Relaxed structures: SrAuAg

In SrAuAg, one Sr atom in 8 was replaced by Ca, Ba or La. All runs used one cell of 24 atoms, in which the atoms and the lattice relaxed.

SrAuAg (Pnma), relaxed in r2SCAN:
{"group": "Pnma", "cell": {"a": 7.581, "b": 4.742, "c": 8.308}, "sites": [["Ag", "4c", 0.1805, 0.25, 0.5809], ["Au", "4c", 0.2155, 0.75, 0.4053], ["Sr", "4c", 0.0069, 0.25, 0.2045]]}

SrAuAg (Pnma), relaxed in PBEsol:
{"group": "Pnma", "cell": {"a": 7.461, "b": 4.687, "c": 8.228}, "sites": [["Ag", "4c", 0.1761, 0.25, 0.58], ["Au", "4c", 0.2143, 0.75, 0.403], ["Sr", "4c", 0.0077, 0.25, 0.202]]}

Ca substituting for Sr in SrAuAg (Pnma), 1 in 8, relaxed in r2SCAN:
24
Lattice="-7.5312 4.7148 0.011 7.5312 4.7148 -0.011 0.012 -4.7148 -8.3091" pbc="T T T"
Ag 5.075 1.179 -7.664
Ag -2.386 1.179 -7.649
Au -5.38 1.179 -7.535
Au 2.126 1.179 -7.483
Sr -0.056 -1.182 -6.621
Sr -0.056 3.54 -6.621
Sr -3.82 3.522 -5.824
Sr 3.711 3.551 -5.835
Au 5.913 1.179 -4.97
Au -1.674 1.179 -4.919
Ag -6.129 1.179 -4.818
Ag 1.328 1.179 -4.795
Ag -1.349 3.534 -3.485
Ag 6.182 3.538 -3.496
Au -5.869 3.516 -3.339
Au 1.662 3.557 -3.35
Ca -3.694 1.179 -2.451
Sr 3.827 1.179 -2.47
Sr 0.047 1.179 -1.695
Sr 0.082 5.894 -1.703
Au -2.155 3.517 -0.816
Au 5.376 3.555 -0.827
Ag -5.074 3.499 -0.666
Ag 2.457 3.573 -0.677

Ca substituting for Sr in SrAuAg (Pnma), 1 in 8, relaxed in PBEsol:
24
Lattice="-7.4163 4.6541 0.0128 7.4163 4.6541 -0.0128 0.014 -4.6541 -8.2415" pbc="T T T"
Ag -2.382 1.164 -7.597
Ag 4.964 1.164 -7.613
Au -5.287 1.164 -7.45
Au 2.094 1.164 -7.393
Sr -0.064 -1.167 -6.591
Sr -0.064 3.494 -6.591
Sr -3.769 3.478 -5.753
Sr 3.647 3.504 -5.766
Au 5.832 1.164 -4.955
Au -1.641 1.164 -4.905
Ag -6.074 1.164 -4.772
Ag 1.266 1.164 -4.743
Ag -1.284 3.487 -3.468
Ag 6.132 3.495 -3.48
Au -5.784 3.469 -3.287
Au 1.633 3.513 -3.3
Ca -3.629 1.164 -2.451
Sr 3.777 1.164 -2.472
Sr 0.059 1.164 -1.657
Sr 0.087 5.818 -1.667
Au -2.12 3.472 -0.834
Au 5.296 3.509 -0.847
Ag 2.448 3.529 -0.66
Ag -4.968 3.452 -0.647

Ba substituting for Sr in SrAuAg (Pnma), 1 in 8, relaxed in r2SCAN:
24
Lattice="-7.6376 4.7632 -0.0049 7.6376 4.7632 0.0049 -0.0054 -4.7632 -8.3222" pbc="T T T"
Ag -2.454 1.191 -7.631
Au 2.174 1.191 -7.552
Ag 5.248 1.191 -7.634
Au -5.461 1.191 -7.519
Sr -0.049 -1.188 -6.606
Sr -0.049 3.569 -6.606
Sr -3.869 3.593 -5.894
Sr 3.769 3.552 -5.889
Au -1.593 1.191 -4.966
Ag 1.404 1.191 -4.855
Au 5.982 1.191 -4.934
Ag -6.31 1.191 -4.846
Ag -1.371 3.584 -3.489
Ag 6.267 3.56 -3.484
Au -6.026 3.593 -3.395
Au 1.612 3.552 -3.39
Ba -3.772 1.191 -2.474
Sr 3.867 1.191 -2.438
Sr 0.059 1.191 -1.706
Sr 0.037 5.954 -1.696
Au -2.142 3.592 -0.764
Au 5.495 3.552 -0.759
Ag 2.378 3.547 -0.666
Ag -5.26 3.598 -0.671

Ba substituting for Sr in SrAuAg (Pnma), 1 in 8, relaxed in PBEsol:
24
Lattice="-7.508 4.7088 -0.0047 7.508 4.7088 0.0047 -0.0051 -4.7088 -8.2344" pbc="T T T"
Ag -2.445 1.177 -7.558
Ag 5.111 1.177 -7.563
Au 2.158 1.177 -7.457
Au -5.364 1.177 -7.42
Sr -0.053 -1.175 -6.562
Sr -0.053 3.529 -6.562
Sr -3.807 3.547 -5.804
Sr 3.701 3.516 -5.799
Au -1.558 1.177 -4.929
Au 5.886 1.177 -4.904
Ag -6.235 1.177 -4.782
Ag 1.353 1.177 -4.798
Ag -1.32 3.546 -3.458
Ag 6.188 3.518 -3.453
Au 1.578 3.511 -3.332
Au -5.93 3.552 -3.337
Ba -3.703 1.177 -2.478
Sr 3.807 1.177 -2.438
Sr 0.057 1.177 -1.666
Sr 0.046 5.886 -1.654
Au -2.131 3.549 -0.777
Au 5.377 3.514 -0.772
Ag 2.392 3.506 -0.653
Ag -5.116 3.557 -0.658

La substituting for Sr in SrAuAg (Pnma), 1 in 8, relaxed in r2SCAN:
24
Lattice="-7.5843 4.7204 -0.0057 7.5843 4.7204 0.0057 -0.0064 -4.7204 -8.3215" pbc="T T T"
Ag -2.416 1.18 -7.661
Ag 5.176 1.18 -7.632
Au -5.439 1.18 -7.54
Au 2.146 1.18 -7.533
Sr -0.065 -1.171 -6.616
Sr -0.065 3.531 -6.616
Sr 3.731 3.528 -5.875
Sr -3.853 3.553 -5.881
Au -1.731 1.18 -4.92
Au 5.972 1.18 -4.949
Ag -6.194 1.18 -4.844
Ag 1.343 1.18 -4.824
Ag -1.372 3.533 -3.489
Ag 6.212 3.548 -3.483
Au -5.902 3.516 -3.372
Au 1.683 3.564 -3.366
Sr 3.85 1.18 -2.469
La -3.736 1.18 -2.429
Sr 0.073 1.18 -1.696
Sr 0.035 5.9 -1.701
Au -2.19 3.519 -0.812
Au 5.395 3.561 -0.806
Ag -5.157 3.542 -0.675
Ag 2.427 3.539 -0.67

La substituting for Sr in SrAuAg (Pnma), 1 in 8, relaxed in PBEsol:
24
Lattice="-7.4486 4.6563 -0.0067 7.4486 4.6563 0.0067 -0.0073 -4.6563 -8.2619" pbc="T T T"
Ag -2.421 1.164 -7.621
Ag 5.029 1.164 -7.592
Au -5.332 1.164 -7.46
Au 2.101 1.164 -7.444
Sr -0.077 -1.159 -6.599
Sr -0.077 3.487 -6.599
Sr -3.797 3.507 -5.809
Sr 3.651 3.478 -5.802
Au -1.692 1.164 -4.918
Au 5.865 1.164 -4.94
Ag -6.123 1.164 -4.8
Ag 1.257 1.164 -4.77
Ag -1.295 3.481 -3.478
Ag 6.154 3.503 -3.471
Au -5.801 3.466 -3.319
Au 1.647 3.519 -3.312
Sr 3.792 1.164 -2.476
La -3.654 1.164 -2.446
Sr 0.048 5.82 -1.661
Sr 0.084 1.164 -1.65
Au -2.145 3.47 -0.837
Au 5.304 3.515 -0.83
Ag -5.026 3.489 -0.658
Ag 2.423 3.496 -0.651
